Relaxed structures from a DFT study of interstitial N at the metastable form of the coincidence interface of C54 TiSi2(001) with N-terminated wurtzite AlN(000-1)

They can include metastable forms and reference structures, such as a clean host or a free molecule. Learned potentials proposed many of the starting structures, and made any amorphous part.

A periodic cell (Al36N37Si54Ti27), relaxed in r2SCAN with the first 30 atoms held:
154
Lattice="9.5153 0 0 4.7153 8.2648 0 0.8578 1.5843 25.1035" pbc="T T T"
N 3.264 2.288 20.747
N 4.846 5.055 20.742
N 11.171 5.067 20.727
N 8.016 5.071 20.821
N 9.573 7.799 20.839
N 6.41 7.801 20.876
N 6.425 2.31 20.958
N 9.617 2.317 20.951
N 12.746 7.788 20.97
Al 4.761 3.267 21.393
Al 11.278 3.281 21.377
Al 6.401 5.943 21.395
Al 12.765 5.861 21.38
Al 9.617 5.959 21.353
Al 7.999 8.756 21.404
Al 8.016 3.275 21.486
Al 11.121 8.715 21.503
Al 14.354 8.726 21.539
Si 3.304 4.128 23.579
Ti 5.778 2.685 23.942
Si 5.774 5.519 23.864
Si 10.285 5.495 23.869
Si 7.996 9.505 23.86
Ti 10.445 2.698 23.997
Si 8.1 3.957 23.974
Ti 8.064 6.863 24.004
Ti 12.829 6.898 23.989
Si 5.597 8.288 24.005
Si 10.604 8.311 23.977
Si 12.884 9.576 24.112
Si 3.609 1.791 0.903
Ti 10.811 3.181 0.852
Si 6.066 0.44 1.008
Si 1.365 0.452 0.963
Si 8.414 1.788 1.01
Ti 6.043 3.187 0.963
Si 3.701 4.578 0.959
Si 8.465 4.58 0.971
Si 5.982 5.925 0.991
Si 10.762 5.921 1.004
Ti 8.393 7.312 0.953
Ti 13.168 7.311 1.101
Si 3.719 0.466 3.084
Si 8.463 0.466 3.148
Si 1.256 1.807 3.073
Si 6.017 1.796 3.116
Ti 3.675 3.167 3.09
Ti 8.418 3.196 3.117
Si 10.833 4.538 3.076
Si 6.072 4.574 3.114
Si 3.622 5.88 3.145
Si 8.368 5.927 3.107
Ti 6.019 7.325 3.111
Ti 10.785 7.309 3.129
Ti 2.48 1.109 5.229
Ti 7.237 1.113 5.243
Si 4.882 2.494 5.241
Si 9.644 2.498 5.225
Si 2.444 3.841 5.203
Si 7.196 3.866 5.235
Ti 9.604 5.236 5.219
Si 12.002 6.641 5.24
Si 7.247 6.656 5.246
Si 4.789 7.981 5.239
Si 9.534 7.983 5.238
Ti 4.846 5.245 5.253
Si 2.511 2.516 7.35
Si 7.25 2.496 7.327
Si 4.82 3.85 7.347
Ti 12.018 5.228 7.319
Ti 4.891 1.077 7.404
Ti 9.67 1.108 7.363
Si 9.605 3.874 7.364
Ti 7.184 5.277 7.383
Si 9.608 6.626 7.355
Si 4.856 6.699 7.382
Si 7.158 7.977 7.398
Si 11.977 7.974 7.401
Si 8.457 1.866 9.324
Si 3.623 1.858 9.412
Si 10.846 5.83 9.372
Ti 6.128 3.248 9.457
Ti 10.766 3.161 9.536
Si 3.814 4.627 9.493
Si 8.46 4.612 9.465
Si 10.662 8.267 9.547
Si 5.929 6.051 9.563
Ti 8.281 7.282 9.612
Ti 13.075 7.36 9.709
Si 5.989 8.633 9.695
N 6.25 2.431 11.352
Ti 4.313 3.123 11.51
Ti 8.116 3.165 11.512
Ti 9.688 5.718 11.513
Si 6.823 0.776 11.616
Si 9.305 0.838 11.619
Si 7.113 5.674 11.581
Si 8.081 8.925 11.614
Si 12.507 5.614 11.749
Si 11.262 3.582 11.932
N 6.459 5.961 13.35
N 11.193 8.74 13.376
N 14.356 8.733 13.414
N 12.795 5.999 13.543
N 7.985 8.72 13.45
N 4.777 3.241 13.586
N 8.037 3.206 13.608
N 9.631 6.01 13.582
N 11.149 3.233 13.694
Al 6.403 2.356 13.985
Al 8.056 5.041 14.017
Al 4.867 5.056 14.012
Al 6.407 7.775 13.962
Al 9.602 7.818 14.008
Al 12.773 7.822 14.021
Al 3.248 2.3 14.083
Al 9.571 2.285 14.103
Al 11.179 5.109 14.125
N 6.432 2.289 15.914
N 4.861 5.081 15.925
N 8.008 5.063 15.936
N 6.399 7.808 15.878
N 9.598 7.849 15.911
N 12.754 7.838 15.914
N 3.252 2.281 15.973
N 9.601 2.272 15.985
N 11.197 5.072 16.002
Al 4.858 3.218 16.45
Al 8.007 3.214 16.484
Al 11.18 3.212 16.495
Al 6.437 5.986 16.484
Al 9.586 6.001 16.465
Al 12.788 6.004 16.485
Al 7.987 8.718 16.484
Al 14.339 8.723 16.528
Al 11.174 8.755 16.515
N 4.867 3.217 18.358
N 8.018 3.215 18.414
N 11.179 3.215 18.383
N 6.434 5.994 18.372
N 9.584 5.997 18.358
N 12.78 6.007 18.373
N 7.987 8.711 18.374
N 11.179 8.739 18.429
N 14.335 8.727 18.437
Al 3.268 2.296 18.879
Al 4.849 5.06 18.881
Al 8.014 5.065 18.922
Al 11.179 5.069 18.858
Al 9.579 7.812 18.942
Al 6.434 2.312 18.993
Al 9.611 2.306 18.995
Al 6.412 7.807 18.977
Al 12.757 7.808 19.019

A periodic cell (Al36N37Si54Ti27), relaxed in r2SCAN with the first 30 atoms held:
154
Lattice="9.5153 0 0 4.7153 8.2648 0 0.8578 1.5843 25.1035" pbc="T T T"
N 3.264 2.288 20.747
N 4.846 5.055 20.742
N 11.171 5.067 20.727
N 8.016 5.071 20.821
N 9.573 7.799 20.839
N 6.41 7.801 20.876
N 6.425 2.31 20.958
N 9.617 2.317 20.951
N 12.746 7.788 20.97
Al 4.761 3.267 21.393
Al 11.278 3.281 21.377
Al 6.401 5.943 21.395
Al 12.765 5.861 21.38
Al 9.617 5.959 21.353
Al 7.999 8.756 21.404
Al 8.016 3.275 21.486
Al 11.121 8.715 21.503
Al 14.354 8.726 21.539
Si 3.304 4.128 23.579
Ti 5.778 2.685 23.942
Si 5.774 5.519 23.864
Si 10.285 5.495 23.869
Si 7.996 9.505 23.86
Ti 10.445 2.698 23.997
Si 8.1 3.957 23.974
Ti 8.064 6.863 24.004
Ti 12.829 6.898 23.989
Si 5.597 8.288 24.005
Si 10.604 8.311 23.977
Si 12.884 9.576 24.112
Si 3.612 1.799 0.904
Ti 10.813 3.186 0.851
Si 6.069 0.446 1.01
Si 1.366 0.456 0.964
Si 8.415 1.794 1.015
Ti 6.045 3.193 0.967
Si 3.704 4.582 0.964
Si 8.467 4.581 0.974
Si 5.982 5.925 0.996
Si 10.763 5.924 1.004
Ti 8.394 7.316 0.954
Ti 13.17 7.315 1.105
Si 3.72 0.469 3.084
Si 1.251 1.816 3.073
Si 6.014 1.802 3.126
Ti 3.675 3.171 3.101
Ti 8.414 3.202 3.131
Si 10.837 4.542 3.076
Si 6.072 4.58 3.127
Si 8.367 5.935 3.105
Ti 6.015 7.332 3.112
Ti 10.784 7.312 3.128
Si 8.457 0.47 3.159
Si 3.62 5.886 3.157
Ti 2.482 1.125 5.221
Si 9.645 2.502 5.24
Si 2.445 3.853 5.21
Ti 9.603 5.244 5.208
Si 7.243 6.654 5.242
Si 12.002 6.669 5.248
Si 9.536 7.996 5.236
Ti 7.238 1.131 5.259
Si 4.883 2.503 5.269
Si 7.191 3.866 5.263
Ti 4.844 5.25 5.27
Si 4.798 8.004 5.251
Si 2.509 2.529 7.346
Ti 12.023 5.247 7.315
Si 9.628 6.631 7.335
Si 7.149 7.992 7.346
Ti 4.884 1.069 7.423
Ti 9.669 1.125 7.403
Si 7.228 2.502 7.394
Si 4.844 3.847 7.404
Si 9.592 3.891 7.354
Ti 7.177 5.286 7.4
Si 4.833 6.714 7.388
Si 11.945 7.995 7.416
Si 8.426 1.872 9.394
Si 3.661 1.951 9.404
Si 10.859 5.888 9.358
Ti 10.755 3.195 9.515
Si 8.493 4.641 9.463
Si 3.767 4.681 9.491
Ti 8.269 7.25 9.509
Ti 6.112 3.215 9.593
Si 5.898 6.093 9.563
Ti 13.061 7.396 9.686
Si 10.569 8.392 9.728
Si 6.037 8.601 9.755
N 9.359 7.827 11.159
Ti 4.174 3.235 11.491
Ti 8.322 3.211 11.546
Ti 9.641 5.811 11.526
Si 3.449 0.765 11.64
Si 9.384 0.81 11.623
Si 7.004 0.983 11.579
Si 6.936 5.353 11.57
Si 12.402 5.64 11.731
Si 11.227 3.546 11.939
N 6.432 5.907 13.344
N 11.226 8.782 13.348
N 7.968 8.702 13.425
N 14.368 8.709 13.418
N 4.812 3.218 13.507
N 12.77 5.987 13.53
N 8.059 3.199 13.615
N 9.611 5.989 13.599
N 11.152 3.23 13.714
Al 6.412 7.738 13.942
Al 9.627 7.825 13.934
Al 6.433 2.343 14.006
Al 4.847 5.036 14.004
Al 8.044 5.031 14.026
Al 12.765 7.819 14.001
Al 3.26 2.291 14.062
Al 9.585 2.263 14.118
Al 11.163 5.102 14.135
N 6.435 2.291 15.922
N 4.848 5.062 15.917
N 8.002 5.055 15.943
N 6.404 7.79 15.865
N 9.605 7.849 15.874
N 12.757 7.829 15.903
N 3.264 2.276 15.953
N 9.605 2.259 15.994
N 11.192 5.067 16.008
Al 4.859 3.21 16.461
Al 8.013 3.209 16.491
Al 11.186 3.204 16.489
Al 6.43 5.974 16.479
Al 9.582 6.006 16.45
Al 12.783 5.999 16.481
Al 7.995 8.706 16.462
Al 11.173 8.745 16.501
Al 14.343 8.707 16.522
N 4.866 3.213 18.363
N 8.021 3.211 18.418
N 11.183 3.21 18.379
N 6.429 5.988 18.369
N 9.583 5.997 18.351
N 12.78 6.004 18.371
N 7.989 8.707 18.361
N 11.18 8.735 18.422
N 14.337 8.72 18.434
Al 3.268 2.29 18.879
Al 4.847 5.057 18.882
Al 8.014 5.064 18.918
Al 11.178 5.067 18.853
Al 9.579 7.81 18.938
Al 6.436 2.307 18.992
Al 9.614 2.301 18.992
Al 6.414 7.803 18.973
Al 12.757 7.805 19.015

A periodic cell (Al36N37Si54Ti27), relaxed in r2SCAN with the first 30 atoms held:
154
Lattice="9.5153 0 0 4.7153 8.2648 0 0.8578 1.5843 25.1035" pbc="T T T"
N 3.264 2.288 20.747
N 4.846 5.055 20.742
N 11.171 5.067 20.727
N 8.016 5.071 20.821
N 9.573 7.799 20.839
N 6.41 7.801 20.876
N 6.425 2.31 20.958
N 9.617 2.317 20.951
N 12.746 7.788 20.97
Al 4.761 3.267 21.393
Al 11.278 3.281 21.377
Al 6.401 5.943 21.395
Al 12.765 5.861 21.38
Al 9.617 5.959 21.353
Al 7.999 8.756 21.404
Al 8.016 3.275 21.486
Al 11.121 8.715 21.503
Al 14.354 8.726 21.539
Si 3.304 4.128 23.579
Ti 5.778 2.685 23.942
Si 5.774 5.519 23.864
Si 10.285 5.495 23.869
Si 7.996 9.505 23.86
Ti 10.445 2.698 23.997
Si 8.1 3.957 23.974
Ti 8.064 6.863 24.004
Ti 12.829 6.898 23.989
Si 5.597 8.288 24.005
Si 10.604 8.311 23.977
Si 12.884 9.576 24.112
Ti 10.818 3.182 0.845
Si 3.62 1.794 0.898
Ti 8.399 7.312 0.942
Si 1.372 0.45 0.954
Si 6.071 0.441 1.004
Si 8.422 1.787 1.009
Ti 6.051 3.189 0.962
Si 3.71 4.579 0.953
Si 8.471 4.579 0.965
Si 5.989 5.925 0.991
Si 10.766 5.92 0.997
Ti 13.174 7.311 1.099
Si 3.743 0.46 3.06
Si 8.485 0.466 3.149
Si 1.271 1.81 3.056
Si 6.045 1.794 3.114
Ti 3.699 3.165 3.083
Ti 8.44 3.197 3.112
Si 10.865 4.535 3.062
Si 6.095 4.575 3.114
Si 3.65 5.878 3.146
Si 8.396 5.931 3.087
Ti 6.04 7.327 3.102
Ti 10.817 7.303 3.117
Ti 2.509 1.12 5.184
Si 4.909 2.503 5.227
Si 9.679 2.498 5.216
Si 2.473 3.837 5.206
Si 7.229 3.856 5.234
Ti 9.633 5.228 5.184
Si 7.269 6.641 5.212
Si 12.033 6.629 5.234
Si 4.831 7.991 5.237
Si 9.57 7.986 5.197
Ti 7.267 1.112 5.253
Ti 4.873 5.238 5.26
Ti 4.917 1.074 7.348
Si 2.571 2.493 7.342
Si 9.636 3.874 7.336
Ti 12.06 5.225 7.332
Si 9.676 6.61 7.269
Si 7.192 7.992 7.295
Ti 9.698 1.119 7.371
Si 7.285 2.511 7.363
Si 4.872 3.821 7.375
Ti 7.229 5.271 7.36
Si 4.885 6.691 7.39
Si 12.032 7.958 7.397
Si 3.67 1.75 9.449
Si 8.472 1.851 9.403
Si 8.506 4.595 9.431
Si 10.816 5.927 9.366
Ti 8.423 7.263 9.384
Ti 6.106 3.109 9.547
Ti 10.833 3.171 9.473
Si 3.806 4.594 9.506
Si 5.939 5.978 9.527
Si 10.823 8.56 9.462
Si 6.085 8.569 9.57
Ti 13.149 7.344 9.702
N 8.12 7.157 11.405
Ti 4.081 3.111 11.486
Ti 8.339 3.262 11.547
Ti 9.647 5.746 11.524
Si 9.425 0.81 11.624
Si 6.946 1.019 11.556
Si 12.378 5.598 11.723
Si 7.031 5.729 11.678
Si 7.761 8.875 11.709
Si 11.121 3.543 11.959
N 11.159 8.779 13.33
N 6.419 5.962 13.402
N 14.322 8.719 13.449
N 4.771 3.22 13.484
N 12.751 5.983 13.521
N 7.93 8.757 13.544
N 8.013 3.217 13.614
N 9.608 6.017 13.638
N 11.133 3.229 13.739
Al 6.393 2.348 13.999
Al 4.826 5.041 13.997
Al 6.366 7.78 14.033
Al 9.573 7.84 14
Al 12.719 7.82 13.99
Al 3.233 2.315 14.129
Al 9.546 2.277 14.12
Al 8.046 5.041 14.053
Al 11.146 5.109 14.142
N 6.41 2.297 15.921
N 4.836 5.069 15.914
N 6.372 7.805 15.925
N 12.727 7.835 15.901
N 9.583 7.861 15.919
N 3.248 2.3 16.003
N 9.578 2.271 16.002
N 7.986 5.063 15.962
N 11.18 5.073 16.021
Al 4.848 3.224 16.483
Al 7.99 3.216 16.5
Al 11.16 3.218 16.505
Al 6.411 5.979 16.496
Al 9.571 6.011 16.464
Al 12.768 6.005 16.484
Al 7.975 8.722 16.491
Al 14.307 8.721 16.538
Al 11.155 8.754 16.516
N 4.861 3.221 18.376
N 8.007 3.216 18.424
N 11.167 3.215 18.392
N 6.419 5.991 18.38
N 9.574 6 18.361
N 12.773 6.009 18.374
N 7.978 8.714 18.381
N 11.171 8.742 18.432
N 14.319 8.728 18.445
Al 3.258 2.297 18.882
Al 4.838 5.063 18.889
Al 8.006 5.067 18.922
Al 11.169 5.072 18.856
Al 9.57 7.814 18.942
Al 6.428 2.311 19.002
Al 9.601 2.306 18.999
Al 6.402 7.808 18.976
Al 12.746 7.809 19.022

A periodic cell (Al36N37Si54Ti27), relaxed in r2SCAN with the first 30 atoms held:
154
Lattice="9.5153 0 0 4.7153 8.2648 0 0.8578 1.5843 25.1035" pbc="T T T"
N 3.264 2.288 20.747
N 4.846 5.055 20.742
N 11.171 5.067 20.727
N 8.016 5.071 20.821
N 9.573 7.799 20.839
N 6.41 7.801 20.876
N 6.425 2.31 20.958
N 9.617 2.317 20.951
N 12.746 7.788 20.97
Al 4.761 3.267 21.393
Al 11.278 3.281 21.377
Al 6.401 5.943 21.395
Al 12.765 5.861 21.38
Al 9.617 5.959 21.353
Al 7.999 8.756 21.404
Al 8.016 3.275 21.486
Al 11.121 8.715 21.503
Al 14.354 8.726 21.539
Si 3.304 4.128 23.579
Ti 5.778 2.685 23.942
Si 5.774 5.519 23.864
Si 10.285 5.495 23.869
Si 7.996 9.505 23.86
Ti 10.445 2.698 23.997
Si 8.1 3.957 23.974
Ti 8.064 6.863 24.004
Ti 12.829 6.898 23.989
Si 5.597 8.288 24.005
Si 10.604 8.311 23.977
Si 12.884 9.576 24.112
Si 3.588 1.788 0.895
Ti 10.789 3.176 0.854
Si 1.342 0.447 0.968
Si 6.047 0.433 1.009
Si 8.394 1.781 1.011
Ti 6.022 3.181 0.965
Si 3.681 4.573 0.963
Si 8.444 4.574 0.976
Si 5.959 5.916 0.99
Si 10.742 5.917 1
Ti 8.372 7.305 0.951
Ti 13.149 7.306 1.103
Si 3.651 0.46 3.081
Si 1.184 1.808 3.069
Si 5.949 1.79 3.116
Ti 3.605 3.162 3.089
Ti 8.347 3.192 3.121
Si 10.763 4.538 3.076
Si 6.003 4.57 3.122
Si 3.553 5.875 3.147
Si 8.3 5.926 3.102
Ti 5.95 7.321 3.113
Ti 10.717 7.303 3.128
Si 8.392 0.459 3.159
Ti 2.397 1.111 5.215
Si 4.8 2.495 5.239
Si 9.559 2.492 5.231
Si 2.361 3.842 5.204
Si 7.114 3.863 5.246
Ti 9.523 5.235 5.214
Si 7.158 6.642 5.244
Si 11.924 6.643 5.247
Si 4.718 7.978 5.247
Si 9.457 7.986 5.227
Ti 7.157 1.116 5.256
Ti 4.759 5.235 5.262
Si 2.371 2.524 7.342
Ti 11.899 5.236 7.329
Si 9.494 6.634 7.336
Ti 4.724 1.089 7.387
Ti 9.513 1.103 7.376
Si 7.122 2.51 7.365
Si 4.703 3.822 7.364
Si 9.479 3.867 7.352
Ti 7.072 5.275 7.389
Si 4.718 6.683 7.397
Si 7.037 7.972 7.366
Si 11.838 7.961 7.396
Si 8.246 1.813 9.409
Si 8.356 4.585 9.449
Si 10.674 5.875 9.366
Si 3.334 1.778 9.454
Ti 5.939 3.141 9.53
Ti 10.617 3.117 9.532
Si 3.665 4.626 9.477
Ti 8.241 7.239 9.542
Si 10.589 8.674 9.541
Si 5.825 6.052 9.57
Si 5.867 8.568 9.597
Ti 12.908 7.374 9.729
N 5.599 1.494 11.148
Ti 4.168 3.165 11.436
Ti 9.601 5.66 11.532
Si 8.618 8.828 11.527
Si 9.438 0.889 11.611
Ti 8.307 3.218 11.553
Si 6.991 5.479 11.568
Si 12.422 5.657 11.725
Si 11.784 8.895 11.682
Si 11.208 3.595 11.927
N 6.486 5.939 13.348
N 8.17 8.75 13.345
N 4.957 8.715 13.4
N 11.34 8.7 13.445
N 4.869 3.212 13.494
N 12.828 5.969 13.519
N 8.066 3.17 13.605
N 9.655 5.996 13.598
N 11.203 3.214 13.704
Al 6.54 7.776 13.891
Al 6.463 2.308 14.031
Al 4.907 5.026 13.987
Al 8.082 5.019 14.009
Al 9.717 7.797 14.025
Al 12.897 7.781 14.048
Al 3.327 2.301 14.059
Al 9.628 2.261 14.104
Al 11.212 5.09 14.124
N 6.484 7.805 15.831
N 3.31 2.273 15.95
N 6.473 2.275 15.936
N 8.046 5.044 15.931
N 4.898 5.058 15.908
N 9.659 7.837 15.92
N 12.833 7.813 15.932
N 9.643 2.258 15.985
N 11.238 5.063 16.002
Al 4.902 3.209 16.466
Al 8.052 3.203 16.492
Al 11.225 3.2 16.481
Al 6.478 5.979 16.46
Al 9.623 5.986 16.461
Al 12.832 5.982 16.49
Al 8.048 8.711 16.48
Al 11.236 8.733 16.522
Al 14.41 8.708 16.522
N 4.892 3.211 18.365
N 8.045 3.208 18.417
N 11.207 3.207 18.373
N 6.455 5.991 18.356
N 9.607 5.989 18.355
N 12.805 5.996 18.375
N 8.017 8.708 18.369
N 11.212 8.73 18.433
N 14.372 8.719 18.432
Al 3.29 2.291 18.883
Al 4.873 5.056 18.883
Al 8.033 5.061 18.92
Al 11.2 5.061 18.857
Al 9.605 7.805 18.941
Al 6.459 2.304 18.997
Al 9.637 2.299 18.993
Al 6.44 7.801 18.978
Al 12.788 7.8 19.018

A periodic cell (Al36N37Si54Ti27), relaxed in r2SCAN with the first 30 atoms held:
154
Lattice="9.5153 0 0 4.7153 8.2648 0 0.8578 1.5843 25.1035" pbc="T T T"
N 3.264 2.288 20.747
N 4.846 5.055 20.742
N 11.171 5.067 20.727
N 8.016 5.071 20.821
N 9.573 7.799 20.839
N 6.41 7.801 20.876
N 6.425 2.31 20.958
N 9.617 2.317 20.951
N 12.746 7.788 20.97
Al 4.761 3.267 21.393
Al 11.278 3.281 21.377
Al 6.401 5.943 21.395
Al 12.765 5.861 21.38
Al 9.617 5.959 21.353
Al 7.999 8.756 21.404
Al 8.016 3.275 21.486
Al 11.121 8.715 21.503
Al 14.354 8.726 21.539
Si 3.304 4.128 23.579
Ti 5.778 2.685 23.942
Si 5.774 5.519 23.864
Si 10.285 5.495 23.869
Si 7.996 9.505 23.86
Ti 10.445 2.698 23.997
Si 8.1 3.957 23.974
Ti 8.064 6.863 24.004
Ti 12.829 6.898 23.989
Si 5.597 8.288 24.005
Si 10.604 8.311 23.977
Si 12.884 9.576 24.112
Si 3.615 1.782 0.906
Ti 10.813 3.172 0.852
Si 1.368 0.442 0.96
Si 6.068 0.43 1.009
Si 8.417 1.778 1.013
Ti 6.046 3.178 0.965
Si 3.704 4.568 0.957
Si 8.466 4.569 0.971
Si 5.983 5.913 0.993
Si 10.763 5.908 1.005
Ti 8.395 7.301 0.954
Ti 13.17 7.301 1.101
Si 3.734 0.451 3.084
Si 1.269 1.794 3.072
Si 6.034 1.781 3.119
Ti 3.691 3.154 3.092
Ti 8.434 3.183 3.121
Si 10.858 4.524 3.078
Si 6.09 4.563 3.118
Si 3.639 5.866 3.149
Si 8.39 5.916 3.107
Ti 6.035 7.313 3.109
Ti 10.804 7.292 3.127
Si 8.475 0.451 3.153
Ti 2.5 1.095 5.228
Si 4.902 2.481 5.238
Si 9.671 2.484 5.225
Si 2.463 3.807 5.227
Si 7.214 3.838 5.248
Ti 9.624 5.209 5.218
Si 7.257 6.619 5.233
Si 12.023 6.617 5.24
Si 4.816 7.97 5.236
Si 9.559 7.959 5.224
Ti 7.255 1.095 5.255
Ti 4.862 5.219 5.259
Ti 12.051 5.212 7.331
Si 9.65 6.593 7.338
Ti 4.932 1.055 7.365
Ti 9.674 1.09 7.357
Si 2.557 2.466 7.393
Si 7.29 2.482 7.371
Si 4.876 3.805 7.372
Si 9.642 3.84 7.381
Ti 7.229 5.246 7.381
Si 4.872 6.664 7.373
Si 7.236 7.964 7.35
Si 11.989 7.951 7.407
Si 3.834 1.831 9.449
Si 8.453 1.808 9.418
Si 3.778 4.587 9.449
Si 10.825 5.86 9.385
Si 8.512 4.579 9.46
Si 5.965 5.996 9.531
Ti 8.37 7.23 9.522
Si 5.986 8.436 9.473
Si 10.751 8.469 9.535
Ti 10.812 3.031 9.587
Ti 6.152 3.172 9.557
Ti 13.093 7.286 9.698
N 1.422 0.967 11.075
Ti 4.259 3.274 11.495
Ti 9.657 5.667 11.527
Si 3.143 0.87 11.594
Si 6.867 1.058 11.571
Ti 8.282 3.223 11.561
Si 7.029 5.487 11.577
Si 14.046 8.757 11.627
Si 12.509 5.701 11.757
Si 11.291 3.678 11.933
N 6.431 5.947 13.347
N 11.148 8.799 13.345
N 7.923 8.748 13.412
N 14.286 8.713 13.437
N 4.822 3.255 13.527
N 8.059 3.203 13.603
N 9.599 6.041 13.571
N 12.756 6.023 13.571
N 11.148 3.244 13.685
Al 3.261 2.32 14.044
Al 6.418 2.364 14.017
Al 4.843 5.071 14.009
Al 8.04 5.054 14.018
Al 6.381 7.77 13.957
Al 12.696 7.845 14.038
Al 9.559 7.864 13.955
Al 9.587 2.274 14.124
Al 11.145 5.129 14.124
N 3.254 2.299 15.947
N 6.428 2.307 15.927
N 4.84 5.086 15.923
N 7.993 5.069 15.934
N 6.382 7.812 15.872
N 9.575 7.869 15.883
N 12.723 7.851 15.927
N 9.598 2.275 15.992
N 11.173 5.083 16.001
Al 4.849 3.23 16.459
Al 8.006 3.225 16.495
Al 11.18 3.222 16.488
Al 6.42 5.991 16.481
Al 9.568 6.021 16.455
Al 12.766 6.012 16.482
Al 7.973 8.733 16.469
Al 14.321 8.723 16.531
Al 11.147 8.764 16.517
N 4.86 3.223 18.361
N 8.015 3.221 18.418
N 11.176 3.219 18.378
N 6.425 5.998 18.369
N 9.575 6.006 18.352
N 12.771 6.012 18.371
N 7.977 8.72 18.364
N 11.166 8.746 18.43
N 14.326 8.73 18.438
Al 3.262 2.301 18.881
Al 4.84 5.066 18.882
Al 8.008 5.072 18.922
Al 11.171 5.075 18.855
Al 9.568 7.819 18.942
Al 6.428 2.317 18.996
Al 9.608 2.31 18.996
Al 6.406 7.812 18.976
Al 12.747 7.812 19.018

A periodic cell (Al36N37Si54Ti27), relaxed in r2SCAN with the first 30 atoms held:
154
Lattice="9.5153 0 0 4.7153 8.2648 0 0.8578 1.5843 25.1035" pbc="T T T"
N 3.264 2.288 20.747
N 4.846 5.055 20.742
N 11.171 5.067 20.727
N 8.016 5.071 20.821
N 9.573 7.799 20.839
N 6.41 7.801 20.876
N 6.425 2.31 20.958
N 9.617 2.317 20.951
N 12.746 7.788 20.97
Al 4.761 3.267 21.393
Al 11.278 3.281 21.377
Al 6.401 5.943 21.395
Al 12.765 5.861 21.38
Al 9.617 5.959 21.353
Al 7.999 8.756 21.404
Al 8.016 3.275 21.486
Al 11.121 8.715 21.503
Al 14.354 8.726 21.539
Si 3.304 4.128 23.579
Ti 5.778 2.685 23.942
Si 5.774 5.519 23.864
Si 10.285 5.495 23.869
Si 7.996 9.505 23.86
Ti 10.445 2.698 23.997
Si 8.1 3.957 23.974
Ti 8.064 6.863 24.004
Ti 12.829 6.898 23.989
Si 5.597 8.288 24.005
Si 10.604 8.311 23.977
Si 12.884 9.576 24.112
Si 3.602 1.781 0.902
Ti 10.803 3.172 0.853
Si 1.355 0.44 0.965
Si 6.06 0.428 1.007
Si 8.406 1.777 1.009
Ti 6.035 3.177 0.96
Si 3.694 4.568 0.958
Si 8.458 4.572 0.972
Si 5.972 5.915 0.99
Si 10.753 5.91 1.002
Ti 8.385 7.302 0.953
Ti 13.16 7.301 1.097
Si 3.701 0.452 3.087
Si 8.44 0.453 3.143
Si 1.24 1.797 3.071
Si 5.998 1.784 3.11
Ti 3.655 3.155 3.089
Ti 8.4 3.184 3.116
Si 10.816 4.528 3.078
Si 6.054 4.561 3.109
Si 3.598 5.87 3.14
Si 8.348 5.918 3.107
Ti 6.001 7.312 3.115
Ti 10.764 7.296 3.128
Ti 2.457 1.099 5.227
Ti 7.214 1.093 5.237
Si 4.861 2.471 5.232
Si 9.621 2.469 5.22
Si 2.423 3.82 5.208
Si 7.171 3.851 5.228
Ti 4.819 5.224 5.238
Ti 9.581 5.223 5.219
Si 7.223 6.635 5.25
Si 11.98 6.63 5.238
Si 4.771 7.981 5.237
Si 9.509 7.968 5.244
Si 7.237 2.479 7.308
Si 4.78 3.822 7.326
Si 9.599 3.828 7.346
Ti 11.977 5.22 7.321
Si 4.793 6.68 7.347
Ti 4.846 1.065 7.414
Ti 9.621 1.098 7.379
Si 2.483 2.488 7.374
Ti 7.154 5.243 7.387
Si 9.58 6.599 7.362
Si 7.125 7.965 7.392
Si 11.928 7.957 7.4
Si 8.304 1.812 9.378
Ti 6.054 3.162 9.417
Si 3.741 4.622 9.428
Si 8.539 4.589 9.397
Si 10.808 5.859 9.407
Si 3.612 1.864 9.498
Si 5.878 6.15 9.467
Ti 10.719 3.089 9.563
Ti 8.27 7.217 9.588
Si 10.664 8.423 9.559
Si 6 8.641 9.65
Ti 13.062 7.339 9.699
N 6.236 4.031 11.27
Si 9.311 0.812 11.545
Ti 8.053 3.23 11.541
Ti 4.379 3.269 11.507
Ti 9.601 5.657 11.528
Si 6.884 0.844 11.613
Si 6.951 5.618 11.633
Si 8.462 8.821 11.58
Si 12.511 5.642 11.742
Si 11.21 3.66 11.911
N 6.449 5.974 13.377
N 8.037 8.745 13.39
N 11.22 8.741 13.413
N 14.375 8.757 13.366
N 12.797 6.002 13.542
N 4.813 3.207 13.587
N 8.047 3.203 13.611
N 9.629 6.018 13.596
N 11.195 3.227 13.667
Al 6.437 7.804 13.922
Al 6.433 2.327 14.038
Al 4.867 5.044 14.016
Al 8.064 5.051 14.023
Al 9.638 7.821 14.022
Al 12.799 7.829 14.011
Al 3.279 2.291 14.098
Al 9.601 2.291 14.09
Al 11.183 5.112 14.117
N 6.418 7.82 15.85
N 6.449 2.289 15.944
N 4.865 5.075 15.925
N 8.012 5.063 15.939
N 12.778 7.839 15.91
N 9.608 7.852 15.921
N 3.265 2.28 15.978
N 9.617 2.277 15.973
N 11.204 5.072 15.997
Al 4.87 3.219 16.464
Al 8.025 3.218 16.493
Al 11.192 3.215 16.496
Al 6.442 5.993 16.473
Al 9.593 6 16.464
Al 12.796 6.005 16.483
Al 7.998 8.717 16.491
Al 11.192 8.748 16.521
Al 14.357 8.727 16.522
N 4.873 3.218 18.365
N 8.028 3.216 18.418
N 11.185 3.216 18.382
N 6.437 5.998 18.364
N 9.59 5.996 18.357
N 12.784 6.008 18.371
N 7.992 8.711 18.377
N 11.188 8.737 18.433
N 14.344 8.73 18.432
Al 3.273 2.297 18.883
Al 4.853 5.063 18.882
Al 8.018 5.068 18.922
Al 11.184 5.07 18.859
Al 9.585 7.811 18.943
Al 6.441 2.311 18.996
Al 9.618 2.307 18.999
Al 6.417 7.808 18.98
Al 12.766 7.808 19.02
